Relaxed structures from a DFT study of the reaction NH3(g) → NH2* + H* (dissociative adsorption) at two neighbouring atoms of a step's edge (bare Si and bare Si) on otherwise H-covered 4H-SiC(000-1) with bilayer steps

They can include metastable forms and reference structures, such as a clean host or a free molecule. Learned potentials proposed many of the starting structures, and made any amorphous part.

A slab (C80H73NSi80), relaxed in r2SCAN+rVV10 with the first 96 atoms held:
234
Lattice="12.2996 0 0 0 21.3035 0 0 0 20" pbc="T T F"
H 0 0 6
H 3.075 0 6
H 6.15 0 6
H 9.225 0 6
H 1.537 2.663 6
H 4.612 2.663 6
H 7.687 2.663 6
H 10.762 2.663 6
H 0 5.326 6
H 3.075 5.326 6
H 6.15 5.326 6
H 9.225 5.326 6
H 1.537 7.989 6
H 4.612 7.989 6
H 7.687 7.989 6
H 10.762 7.989 6
H 0 10.652 6
H 3.075 10.652 6
H 6.15 10.652 6
H 9.225 10.652 6
H 1.537 13.315 6
H 4.612 13.315 6
H 7.687 13.315 6
H 10.762 13.315 6
H 0 15.978 6
H 3.075 15.978 6
H 6.15 15.978 6
H 9.225 15.978 6
H 1.537 18.641 6
H 4.612 18.641 6
H 7.687 18.641 6
H 10.762 18.641 6
Si 0 0 7.49
Si 3.075 0 7.49
Si 6.15 0 7.49
Si 9.225 0 7.49
Si 1.537 2.663 7.49
Si 4.612 2.663 7.49
Si 7.687 2.663 7.49
Si 10.762 2.663 7.49
Si 0 5.326 7.49
Si 3.075 5.326 7.49
Si 6.15 5.326 7.49
Si 9.225 5.326 7.49
Si 1.537 7.989 7.49
Si 4.612 7.989 7.49
Si 7.687 7.989 7.49
Si 10.762 7.989 7.49
Si 0 10.652 7.49
Si 3.075 10.652 7.49
Si 6.15 10.652 7.49
Si 9.225 10.652 7.49
Si 1.537 13.315 7.49
Si 4.612 13.315 7.49
Si 7.687 13.315 7.49
Si 10.762 13.315 7.49
Si 0 15.978 7.49
Si 3.075 15.978 7.49
Si 6.15 15.978 7.49
Si 9.225 15.978 7.49
Si 1.537 18.641 7.49
Si 4.612 18.641 7.49
Si 7.687 18.641 7.49
Si 10.762 18.641 7.49
C 0 1.775 8.117
C 3.075 1.775 8.117
C 6.15 1.775 8.117
C 9.225 1.775 8.117
C 1.537 4.438 8.117
C 4.612 4.438 8.117
C 7.687 4.438 8.117
C 10.762 4.438 8.117
C 0 7.101 8.117
C 3.075 7.101 8.117
C 6.15 7.101 8.117
C 9.225 7.101 8.117
C 1.537 9.764 8.117
C 4.612 9.764 8.117
C 7.687 9.764 8.117
C 10.762 9.764 8.117
C 0 12.427 8.117
C 3.075 12.427 8.117
C 6.15 12.427 8.117
C 9.225 12.427 8.117
C 1.537 15.09 8.117
C 4.612 15.09 8.117
C 7.687 15.09 8.117
C 10.762 15.09 8.117
C 0 17.753 8.117
C 3.075 17.753 8.117
C 6.15 17.753 8.117
C 9.225 17.753 8.117
C 1.537 20.416 8.117
C 4.612 20.416 8.117
C 7.687 20.416 8.117
C 10.762 20.416 8.117
Si -0.001 1.777 10.002
Si 3.075 1.776 10.001
Si 6.151 1.778 10.002
Si 9.224 1.78 10.002
Si 1.536 4.434 9.995
Si 4.617 4.436 9.99
Si 7.687 4.446 9.999
Si 10.759 4.442 9.998
Si 3.082 7.101 10
Si 6.157 7.119 10
Si 9.219 7.107 10.002
Si 12.291 7.106 9.994
Si 1.533 9.764 9.999
Si 4.644 9.762 10.009
Si 7.67 9.755 10.012
Si 10.751 9.761 10.001
Si 3.079 12.425 9.997
Si 6.154 12.422 10
Si 9.218 12.419 10.002
Si 12.296 12.423 9.999
Si 1.537 15.09 10.007
Si 4.614 15.09 10.008
Si 7.687 15.089 10.008
Si 10.76 15.088 10.008
Si -0.001 17.747 10.013
Si 3.075 17.747 10.013
Si 6.15 17.747 10.013
Si 9.225 17.747 10.013
Si 1.537 20.421 9.985
Si 4.613 20.422 9.985
Si 7.687 20.422 9.985
Si 10.762 20.422 9.985
C 1.537 0.889 10.59
C 4.613 0.889 10.59
C 7.688 0.888 10.59
C 10.762 0.889 10.59
C 3.076 3.554 10.59
C 6.151 3.553 10.591
C 9.224 3.555 10.591
C 12.298 3.554 10.591
C 1.535 6.215 10.581
C 4.618 6.206 10.565
C 7.686 6.215 10.581
C 10.762 6.216 10.582
C 0 8.874 10.633
C 3.079 8.87 10.65
C 6.148 8.871 10.642
C 9.222 8.874 10.635
C 1.538 11.534 10.63
C 4.613 11.54 10.627
C 7.685 11.531 10.635
C 10.761 11.533 10.631
C 0 14.195 10.628
C 3.074 14.199 10.627
C 6.15 14.198 10.628
C 9.224 14.194 10.629
C -0.001 19.537 10.566
C 3.075 19.538 10.567
C 6.15 19.538 10.567
C 9.225 19.537 10.567
C 1.537 16.869 10.662
C 4.612 16.869 10.663
C 7.687 16.869 10.663
C 10.762 16.867 10.663
H 1.537 0.881 11.692
H 4.613 0.882 11.692
H 7.688 0.883 11.692
H 10.761 0.883 11.692
H 3.079 3.547 11.692
H 6.15 3.56 11.692
H 9.223 3.56 11.692
H 12.296 3.555 11.693
H 1.459 6.187 11.679
H 4.723 6.177 11.656
H 7.665 6.22 11.682
H 10.757 6.204 11.682
H 0 19.584 11.66
H 3.075 19.584 11.66
H 6.15 19.584 11.66
H 9.224 19.584 11.66
Si 9.205 8.866 12.521
Si 12.287 8.874 12.509
Si 3.101 9.004 12.495
Si 1.538 11.538 12.518
Si 4.627 11.547 12.515
Si 7.675 11.492 12.529
Si 10.753 11.518 12.522
Si 3.072 14.189 12.515
Si 6.155 14.182 12.516
Si 9.221 14.171 12.518
Si 12.298 14.179 12.516
Si 6.13 8.684 12.607
Si 7.689 16.85 12.563
Si 10.761 16.845 12.564
Si 1.535 16.852 12.563
Si 4.613 16.85 12.563
H 2.968 6.504 12.892
H 0.014 7.469 13.043
H 9.24 7.461 13.037
C 1.534 9.734 13.129
C 7.675 9.723 13.131
C 10.759 9.735 13.122
C 4.614 9.804 13.12
C 3.072 12.42 13.112
C 6.157 12.417 13.119
C 9.218 12.397 13.118
C 12.296 12.399 13.118
C 1.533 15.062 13.113
C 4.613 15.059 13.113
C 7.69 15.06 13.115
C 10.76 15.052 13.115
N 3.367 7.328 13.336
H 4.459 7.27 13.313
C 3.074 17.609 13.311
C 6.151 17.609 13.311
C 9.226 17.608 13.312
C 12.297 17.609 13.312
H 3.074 18.7 13.299
H 6.152 18.7 13.298
H 9.231 18.698 13.299
H 12.29 18.699 13.3
H 7.716 9.722 14.23
H 10.756 9.739 14.222
H 1.538 9.771 14.228
H 4.581 9.816 14.221
H 3.079 12.426 14.213
H 6.147 12.42 14.22
H 9.221 12.405 14.219
H 12.298 12.41 14.218
H 1.536 15.048 14.214
H 4.613 15.046 14.214
H 7.688 15.046 14.216
H 10.761 15.04 14.216
H 3.06 7.354 14.305
H -0.001 17.308 14.368
H 3.074 17.308 14.368
H 6.15 17.31 14.368
H 9.225 17.308 14.369

A slab (C80H73NSi80), relaxed in r2SCAN+rVV10 with the first 96 atoms held:
234
Lattice="12.2996 0 0 0 21.3035 0 0 0 20" pbc="T T F"
H 0 0 6
H 3.075 0 6
H 6.15 0 6
H 9.225 0 6
H 1.537 2.663 6
H 4.612 2.663 6
H 7.687 2.663 6
H 10.762 2.663 6
H 0 5.326 6
H 3.075 5.326 6
H 6.15 5.326 6
H 9.225 5.326 6
H 1.537 7.989 6
H 4.612 7.989 6
H 7.687 7.989 6
H 10.762 7.989 6
H 0 10.652 6
H 3.075 10.652 6
H 6.15 10.652 6
H 9.225 10.652 6
H 1.537 13.315 6
H 4.612 13.315 6
H 7.687 13.315 6
H 10.762 13.315 6
H 0 15.978 6
H 3.075 15.978 6
H 6.15 15.978 6
H 9.225 15.978 6
H 1.537 18.641 6
H 4.612 18.641 6
H 7.687 18.641 6
H 10.762 18.641 6
Si 0 0 7.49
Si 3.075 0 7.49
Si 6.15 0 7.49
Si 9.225 0 7.49
Si 1.537 2.663 7.49
Si 4.612 2.663 7.49
Si 7.687 2.663 7.49
Si 10.762 2.663 7.49
Si 0 5.326 7.49
Si 3.075 5.326 7.49
Si 6.15 5.326 7.49
Si 9.225 5.326 7.49
Si 1.537 7.989 7.49
Si 4.612 7.989 7.49
Si 7.687 7.989 7.49
Si 10.762 7.989 7.49
Si 0 10.652 7.49
Si 3.075 10.652 7.49
Si 6.15 10.652 7.49
Si 9.225 10.652 7.49
Si 1.537 13.315 7.49
Si 4.612 13.315 7.49
Si 7.687 13.315 7.49
Si 10.762 13.315 7.49
Si 0 15.978 7.49
Si 3.075 15.978 7.49
Si 6.15 15.978 7.49
Si 9.225 15.978 7.49
Si 1.537 18.641 7.49
Si 4.612 18.641 7.49
Si 7.687 18.641 7.49
Si 10.762 18.641 7.49
C 0 1.775 8.117
C 3.075 1.775 8.117
C 6.15 1.775 8.117
C 9.225 1.775 8.117
C 1.537 4.438 8.117
C 4.612 4.438 8.117
C 7.687 4.438 8.117
C 10.762 4.438 8.117
C 0 7.101 8.117
C 3.075 7.101 8.117
C 6.15 7.101 8.117
C 9.225 7.101 8.117
C 1.537 9.764 8.117
C 4.612 9.764 8.117
C 7.687 9.764 8.117
C 10.762 9.764 8.117
C 0 12.427 8.117
C 3.075 12.427 8.117
C 6.15 12.427 8.117
C 9.225 12.427 8.117
C 1.537 15.09 8.117
C 4.612 15.09 8.117
C 7.687 15.09 8.117
C 10.762 15.09 8.117
C 0 17.753 8.117
C 3.075 17.753 8.117
C 6.15 17.753 8.117
C 9.225 17.753 8.117
C 1.537 20.416 8.117
C 4.612 20.416 8.117
C 7.687 20.416 8.117
C 10.762 20.416 8.117
Si -0.001 1.777 10.002
Si 3.075 1.776 10.001
Si 6.151 1.779 10.002
Si 9.224 1.78 10.002
Si 1.535 4.434 9.995
Si 4.617 4.436 9.99
Si 7.687 4.446 9.999
Si 10.759 4.442 9.998
Si 3.082 7.101 10
Si 6.157 7.119 10
Si 9.219 7.107 10.002
Si 12.291 7.106 9.994
Si 1.533 9.764 9.999
Si 4.644 9.762 10.009
Si 7.669 9.755 10.013
Si 10.751 9.761 10.001
Si 3.08 12.425 9.997
Si 6.154 12.422 10
Si 9.219 12.419 10.001
Si 12.296 12.423 9.999
Si 1.537 15.09 10.007
Si 4.614 15.09 10.008
Si 7.688 15.089 10.008
Si 10.76 15.088 10.008
Si -0.001 17.747 10.013
Si 3.075 17.747 10.013
Si 6.15 17.747 10.013
Si 9.225 17.747 10.013
Si 1.537 20.421 9.985
Si 4.613 20.422 9.985
Si 7.688 20.422 9.986
Si 10.762 20.422 9.986
C 1.537 0.889 10.59
C 4.613 0.889 10.591
C 7.688 0.889 10.591
C 10.762 0.889 10.591
C 3.076 3.554 10.589
C 6.151 3.553 10.591
C 9.224 3.555 10.591
C 12.298 3.554 10.591
C 1.534 6.215 10.581
C 4.618 6.207 10.566
C 7.686 6.215 10.581
C 10.762 6.216 10.582
C 0 8.874 10.633
C 3.079 8.87 10.65
C 6.148 8.871 10.642
C 9.222 8.874 10.635
C 1.538 11.534 10.63
C 4.613 11.54 10.627
C 7.685 11.531 10.635
C 10.761 11.533 10.631
C 0 14.195 10.629
C 3.074 14.199 10.627
C 6.15 14.198 10.628
C 9.224 14.194 10.629
C 0 19.537 10.567
C 3.075 19.538 10.567
C 6.15 19.538 10.567
C 9.225 19.537 10.567
C 1.537 16.869 10.663
C 4.612 16.869 10.663
C 7.688 16.869 10.663
C 10.762 16.867 10.663
H 1.537 0.881 11.692
H 4.613 0.882 11.692
H 7.688 0.883 11.692
H 10.762 0.883 11.692
H 3.079 3.547 11.692
H 6.15 3.56 11.692
H 9.223 3.56 11.693
H 12.296 3.555 11.693
H 1.458 6.187 11.679
H 4.724 6.177 11.657
H 7.665 6.22 11.682
H 10.757 6.204 11.682
H 0 19.584 11.661
H 3.075 19.584 11.661
H 6.15 19.584 11.661
H 9.225 19.584 11.661
Si 9.206 8.866 12.521
Si 12.287 8.874 12.509
Si 3.101 9.005 12.495
Si 1.538 11.538 12.518
Si 4.627 11.547 12.516
Si 7.676 11.493 12.529
Si 10.754 11.518 12.522
Si 3.072 14.189 12.515
Si 6.155 14.183 12.516
Si 9.222 14.171 12.518
Si 12.298 14.179 12.516
Si 6.131 8.683 12.61
Si 7.689 16.85 12.564
Si 10.761 16.845 12.564
Si 1.535 16.852 12.563
Si 4.613 16.851 12.563
H 2.975 6.503 12.881
H 0.013 7.47 13.044
H 9.24 7.461 13.037
C 1.534 9.733 13.129
C 7.676 9.725 13.131
C 10.759 9.736 13.123
C 4.614 9.803 13.121
C 3.073 12.42 13.112
C 6.157 12.417 13.119
C 9.219 12.398 13.118
C 12.296 12.4 13.118
C 1.533 15.062 13.113
C 4.613 15.06 13.113
C 7.69 15.06 13.115
C 10.76 15.052 13.115
N 3.365 7.325 13.334
H 4.457 7.271 13.316
C 3.074 17.608 13.312
C 6.151 17.609 13.312
C 9.226 17.607 13.313
C 12.297 17.608 13.312
H 3.074 18.699 13.304
H 6.152 18.699 13.303
H 9.231 18.698 13.302
H 12.291 18.699 13.302
H 7.719 9.724 14.23
H 10.756 9.74 14.222
H 1.538 9.771 14.228
H 4.579 9.816 14.222
H 3.079 12.426 14.213
H 6.147 12.42 14.22
H 9.222 12.406 14.219
H 12.298 12.41 14.219
H 1.536 15.048 14.214
H 4.613 15.046 14.214
H 7.688 15.046 14.216
H 10.761 15.04 14.216
H 3.048 7.344 14.3
H -0.001 17.306 14.368
H 3.074 17.305 14.368
H 6.15 17.305 14.368
H 9.225 17.305 14.369
